Relaxed crystal structures

Zn2AlO2N (Cc), relaxed in r2SCAN:
{"group": "Cc", "cell": {"a": 5.463, "b": 9.53, "c": 5.481, "beta": 109.11}, "sites": [["Al", "4a", 0, 0.0799, 0], ["Zn", "4a", 0.016, 0.4175, 0.0022], ["Zn", "4a", -0.0021, 0.7584, 0.0033], ["N", "4a", 0.3922, 0.4267, 0.1445], ["O", "4a", 0.3504, 0.0847, 0.1145], ["O", "4a", 0.3866, 0.7378, 0.1125]]}

CuZn3InS5 (Cm), relaxed in r2SCAN:
{"group": "Cm", "cell": {"a": 20.037, "b": 3.862, "c": 5.441, "beta": 105.83}, "sites": [["Cu", "2a", 0, 0, 0], ["Zn", "2a", 0.2112, 0, 0.227], ["Zn", "2a", 0.4061, 0, 0.407], ["In", "2a", 0.601, 0, 0.6162], ["Zn", "2a", 0.8125, 0, 0.8212], ["S", "2a", 0.1045, 0, 0.3293], ["S", "2a", 0.3074, 0, 0.5726], ["S", "2a", 0.4995, 0, 0.7746], ["S", "2a", 0.7109, 0, 0.9767], ["S", "2a", 0.9071, 0, 0.1697]]}
